Relaxed structures from a DFT study of the reaction O-Sn(NMe2)3* + O3 → O-Sn(NMe2)2(NMeCH2-OOOH)* (oxidant's insertion; following O-H* + Sn(NMe2)4 → O-Sn(NMe2)3* + HNMe2; the grafted Sn is bonded to one O of the surface) on α-cristobalite SiO2(101) with 4.9 single silanols per nm²

They can include metastable forms and reference structures, such as a clean host or a free molecule. Learned potentials proposed many of the starting structures, and made any amorphous part.

A slab (C6H33N3O67Si32Sn), relaxed in r2SCAN+rVV10 with the first 40 atoms held:
142
Lattice="12.8567 0 0 -2.0524 12.6918 0 0 0 27.5" pbc="T T F"
H 7.08 2.814 6
H 3.353 5.987 6
H -0.375 9.16 6
H 8.755 12.333 6
H 1.73 0.184 6.474
H 10.859 3.357 6.474
H 7.132 6.53 6.474
H 3.405 9.703 6.474
O 5.86 1.102 7.332
O 2.133 4.275 7.332
O 11.262 7.448 7.332
O 7.535 10.621 7.332
Si 6.589 2.542 7.355
Si 2.862 5.715 7.355
Si -0.866 8.888 7.355
Si 8.264 12.061 7.355
Si 2.254 0.295 7.843
O 9.267 0.518 7.773
Si 11.383 3.467 7.843
O 5.539 3.691 7.773
Si 7.656 6.64 7.843
O 1.812 6.864 7.773
Si 3.929 9.813 7.843
O 10.941 10.037 7.773
O 0 2.816 7.898
O 9.129 5.989 7.898
O 5.402 9.162 7.898
O 1.675 12.335 7.898
Si 5.232 0.017 8.345
O 2.383 1.84 8.29
Si 1.505 3.19 8.345
O 11.512 5.013 8.29
Si 10.634 6.363 8.345
O 7.785 8.186 8.29
Si 6.907 9.536 8.345
O 4.058 11.358 8.29
O 7.806 2.577 8.414
O 4.078 5.75 8.414
O 0.351 8.923 8.414
O 9.481 12.096 8.414
Si 10.776 11.239 8.839
Si 9.106 1.717 8.85
O 10.406 2.677 8.864
Si 5.377 4.889 8.854
O 6.679 5.846 8.865
Si 1.654 8.067 8.851
O 2.955 9.023 8.864
O -0.775 12.19 8.866
O 5.265 0.676 9.822
O 1.494 3.843 9.819
O 10.645 7.003 9.826
O 6.942 10.171 9.827
O 8.938 1.108 10.336
O 5.183 4.294 10.345
O 10.544 10.633 10.316
O 1.494 7.505 10.36
O 1.803 11.66 11.164
Si 4.635 0.388 11.279
O 0.146 2.166 11.315
Si 0.908 3.594 11.299
O 9.277 5.32 11.296
Si 10.03 6.75 11.293
O 5.574 8.458 11.26
Si 6.318 9.896 11.284
O 5.271 11.068 11.646
O 3.612 1.563 11.697
O -0.112 4.781 11.705
O 9.005 7.939 11.672
Si -1.737 10.831 11.808
Si 9.458 1.301 11.858
Si 5.719 4.465 11.865
Si 2.004 7.721 11.882
O -0.273 10.163 11.941
O 7.198 3.849 12.039
O 10.929 0.67 12.077
O 3.469 7.094 12.129
O 9.592 2.867 12.217
O -1.585 12.389 12.187
O 2.13 3.64 12.345
O 5.835 6.027 12.251
O 2.118 9.282 12.288
Si 1.236 10.64 12.285
O 5.807 0.356 12.394
Si 12.467 1.06 12.375
Si 8.731 4.224 12.364
O 11.228 6.807 12.376
Si 5.029 7.415 12.377
O 7.494 9.935 12.395
O 8.408 0.535 12.821
Si 3.392 2.736 12.799
Si -0.315 5.958 12.791
Si 8.819 9.104 12.784
O 10.125 10.064 12.832
Si 5.094 12.218 12.775
O 4.714 3.675 12.856
O 0.954 6.964 12.855
O 1.317 11.411 13.688
O -0.227 1.603 13.894
O 8.869 4.804 13.875
O 5.242 8.053 13.861
H 0.644 1.94 14.145
O 2.946 2.17 14.241
H 9.758 4.775 14.247
O -0.566 5.264 14.242
H 6.154 8.135 14.167
O 8.524 8.509 14.266
O 4.953 11.58 14.259
H 4.412 10.784 14.401
H 9.281 8.152 14.747
H 3.419 1.477 14.772
H -0.921 8.907 14.832
H -1.181 11.991 14.796
H 1.833 8.409 14.893
H -0.644 5.884 14.972
O 11.439 8.113 15.117
H 3.436 7.861 15.378
H 6.01 0.54 15.526
H 10.566 10.803 15.471
Sn 1.592 11.256 15.606
C 2.591 8.487 15.675
C -1.43 11.436 15.701
N 3.058 9.87 15.809
N 3.983 0.515 16.125
H 5.376 2.076 16.141
N -0.286 10.619 16.126
C 5.361 0.989 16.277
O -0.864 7.899 16.424
H -1.736 12.152 16.474
H 2.167 8.088 16.606
H 4.894 9.377 16.662
C 4.03 10.011 16.889
H 4.386 11.04 16.953
H 2.097 0.694 17.059
H 3.108 2.136 17.112
C 3.122 1.044 17.183
H 5.77 0.771 17.273
O -1.42 8.879 17.304
C -0.469 9.958 17.373
H 0.483 9.559 17.742
H 3.64 9.702 17.87
H -0.935 10.587 18.148
H 3.47 0.774 18.19

A slab (C6H33N3O67Si32Sn), relaxed in r2SCAN+rVV10 with the first 40 atoms held:
142
Lattice="12.8567 0 0 -2.0524 12.6918 0 0 0 27.5" pbc="T T F"
H 7.08 2.814 6
H 3.353 5.987 6
H -0.375 9.16 6
H 8.755 12.333 6
H 1.73 0.184 6.474
H 10.859 3.357 6.474
H 7.132 6.53 6.474
H 3.405 9.703 6.474
O 5.86 1.102 7.332
O 2.133 4.275 7.332
O 11.262 7.448 7.332
O 7.535 10.621 7.332
Si 6.589 2.542 7.355
Si 2.862 5.715 7.355
Si -0.866 8.888 7.355
Si 8.264 12.061 7.355
Si 2.254 0.294 7.843
O 9.266 0.518 7.774
Si 11.383 3.467 7.843
O 5.539 3.691 7.774
Si 7.656 6.64 7.843
O 1.812 6.864 7.774
Si 3.929 9.813 7.843
O 10.942 10.037 7.774
O 0 2.816 7.898
O 9.129 5.989 7.898
O 5.402 9.162 7.898
O 1.675 12.335 7.898
Si 5.232 0.017 8.345
O 2.383 1.84 8.29
Si 1.505 3.19 8.345
O 11.512 5.013 8.29
Si 10.634 6.363 8.345
O 7.785 8.186 8.29
Si 6.907 9.536 8.345
O 4.058 11.358 8.29
O 7.806 2.577 8.414
O 4.078 5.75 8.414
O 0.351 8.923 8.414
O 9.48 12.096 8.414
Si 10.777 11.241 8.84
Si 9.108 1.718 8.852
O 10.406 2.678 8.863
Si 5.375 4.888 8.855
O 6.679 5.845 8.865
Si 1.652 8.066 8.855
O 2.954 9.021 8.864
O -0.774 12.19 8.866
O 5.255 0.671 9.824
O 1.532 3.858 9.807
O 10.64 6.993 9.833
O 6.932 10.162 9.831
O 8.952 1.121 10.345
O 5.172 4.292 10.344
O 10.539 10.66 10.326
O 1.477 7.509 10.366
O 0.103 2.177 11.217
O 1.794 11.649 11.17
Si 4.615 0.384 11.279
Si 0.882 3.599 11.251
O 9.207 5.352 11.299
Si 10 6.762 11.295
O 5.524 8.474 11.269
Si 6.289 9.902 11.284
O -0.135 4.799 11.608
O 5.256 11.093 11.629
O 3.583 1.559 11.684
O 9.009 7.983 11.658
Si 11.092 10.871 11.825
Si 9.435 1.342 11.876
Si 5.675 4.472 11.875
Si 1.956 7.706 11.901
O -0.307 10.201 11.978
O 10.914 0.742 12.145
O 7.149 3.854 12.08
O 9.549 2.911 12.229
O 3.426 7.095 12.155
O -1.61 12.434 12.203
Si 12.466 1.122 12.349
O 2.06 3.614 12.348
O 5.789 6.036 12.251
O 2.056 9.266 12.319
Si 1.214 10.648 12.306
O 5.784 0.368 12.397
Si 8.679 4.263 12.384
O 11.181 6.775 12.4
Si 4.987 7.426 12.388
O 7.455 9.934 12.403
O 8.383 0.561 12.822
Si 3.343 2.726 12.787
Si -0.361 5.911 12.766
Si 8.797 9.127 12.788
O 10.08 10.12 12.84
Si 5.076 12.232 12.769
O 4.648 3.685 12.851
O 0.906 6.919 12.855
O 1.324 11.438 13.694
O -0.117 1.78 13.819
O 8.806 4.855 13.888
O 5.208 8.059 13.872
H 0.822 1.864 14.061
O 2.879 2.141 14.22
H 9.695 5.035 14.216
O -0.664 5.172 14.184
H 6.122 8.14 14.176
O 4.945 11.583 14.248
H -0.389 4.252 14.26
O 8.525 8.513 14.262
H 4.394 10.795 14.395
H 3.37 1.475 14.783
H 9.309 8.241 14.76
H -1.003 8.982 14.792
H -1.165 12.076 14.791
H 1.775 8.437 14.936
O 11.325 8.214 15.084
H 5.974 0.597 15.42
H 3.383 7.876 15.393
H 10.552 10.919 15.469
Sn 1.579 11.287 15.619
C 2.55 8.513 15.701
C -1.43 11.534 15.699
N 3.035 9.892 15.819
N 3.974 0.56 16.105
H 5.357 2.132 16.056
N -0.309 10.691 16.126
C 5.355 1.045 16.195
O -0.99 7.974 16.381
H -1.723 12.261 16.468
H 2.139 8.124 16.642
H 4.875 9.386 16.656
C 4.02 10.03 16.888
H 4.387 11.056 16.941
H 2.136 0.72 17.134
H 3.135 2.174 17.136
H 5.809 0.832 17.172
C 3.162 1.082 17.205
O 11.343 8.98 17.267
C -0.523 10.009 17.361
H 0.414 9.569 17.72
H 3.637 9.733 17.874
H -0.96 10.645 18.149
H 3.563 0.817 18.192
